Relaxed surfaces of TiNbIr2 (P4/mmm)

Miller indices refer to the conventional cell with roughly a = 2.9 Å, c = 7.2 Å. A slab's termination, or an adsorbate's site, needn't be the most stable one. Unless it was free, the lattice is the bulk crystal's, which may come from another functional.

A (102) slab with O added as an adsorbate (Ir24Nb12OTi12), relaxed in RPBE with the first 24 atoms held:
49
Lattice="8.8319 0 0 0 9.38 0 0 0 21.8678" pbc="T T F"
Ti 0 7.87 6.104
Ti 2.944 7.87 6.104
Ti 5.888 7.87 6.104
Ir 1.472 0.706 6.343
Ir 4.416 0.706 6.343
Ir 7.36 0.706 6.343
Nb 0 3.099 6.344
Nb 2.944 3.099 6.344
Nb 5.888 3.099 6.344
Ir 1.472 5.567 6.389
Ir 4.416 5.567 6.389
Ir 7.36 5.567 6.389
Ir 1.472 7.897 8.319
Ir 4.416 7.897 8.319
Ir 7.36 7.897 8.319
Ti 0 5.686 8.446
Ti 2.944 5.686 8.446
Ti 5.888 5.686 8.446
Nb 0 0.963 8.629
Nb 2.944 0.963 8.629
Nb 5.888 0.963 8.629
Ir 1.472 3.414 8.646
Ir 4.416 3.414 8.646
Ir 7.36 3.414 8.646
Ir 1.472 6.045 10.695
Ir 4.419 6.072 10.685
Ir 7.357 6.072 10.685
Nb 2.952 8.545 10.744
Nb 8.823 8.545 10.744
Nb 5.888 8.55 10.762
Ti 2.948 3.788 10.919
Ti 5.888 3.815 10.915
Ti 8.828 3.788 10.919
Ir 4.417 1.615 11.049
Ir 7.359 1.615 11.049
Ir 1.472 1.619 11.075
Ir 4.431 4.013 12.95
Ir 7.345 4.013 12.95
Ir 1.472 4.249 12.953
Nb 2.999 6.542 12.956
Nb 5.888 6.52 12.986
Nb 8.777 6.542 12.956
Ir 1.472 8.864 13.01
Ir 4.406 8.917 13.057
Ir 7.37 8.917 13.057
Ti 5.888 1.718 13.254
Ti 0.048 1.763 13.364
Ti 2.896 1.763 13.364
O 1.472 2.568 14.365

A (102) slab with O added as an adsorbate (Ir24Nb12OTi12), relaxed in RPBE with the first 24 atoms held:
49
Lattice="8.8319 0 0 0 9.38 0 0 0 21.8678" pbc="T T F"
Ti 0 7.87 6.104
Ti 2.944 7.87 6.104
Ti 5.888 7.87 6.104
Ir 1.472 0.706 6.343
Ir 4.416 0.706 6.343
Ir 7.36 0.706 6.343
Nb 0 3.099 6.344
Nb 2.944 3.099 6.344
Nb 5.888 3.099 6.344
Ir 1.472 5.567 6.389
Ir 4.416 5.567 6.389
Ir 7.36 5.567 6.389
Ir 1.472 7.897 8.319
Ir 4.416 7.897 8.319
Ir 7.36 7.897 8.319
Ti 0 5.686 8.446
Ti 2.944 5.686 8.446
Ti 5.888 5.686 8.446
Nb 0 0.963 8.629
Nb 2.944 0.963 8.629
Nb 5.888 0.963 8.629
Ir 1.472 3.414 8.646
Ir 4.416 3.414 8.646
Ir 7.36 3.414 8.646
Ir 1.472 6.029 10.606
Ir 4.416 6.08 10.679
Ir 7.36 6.08 10.679
Nb 0.039 8.525 10.777
Nb 2.905 8.525 10.777
Nb 5.888 8.555 10.78
Ti 2.956 3.785 10.914
Ti 5.888 3.813 10.93
Ti 8.82 3.785 10.914
Ir 4.412 1.612 11.048
Ir 7.364 1.612 11.048
Ir 1.472 1.617 11.141
Ir 1.472 4.137 12.919
Nb 0.032 6.543 12.924
Nb 2.912 6.543 12.924
Ir 4.416 4.042 12.968
Ir 7.36 4.042 12.968
Nb 5.888 6.513 12.955
Ir 4.424 8.919 13.045
Ir 7.352 8.919 13.045
Ir 1.472 8.795 13.114
Ti 5.888 1.732 13.239
Ti 0.053 1.816 13.436
Ti 2.891 1.816 13.436
O 1.472 1.215 14.53
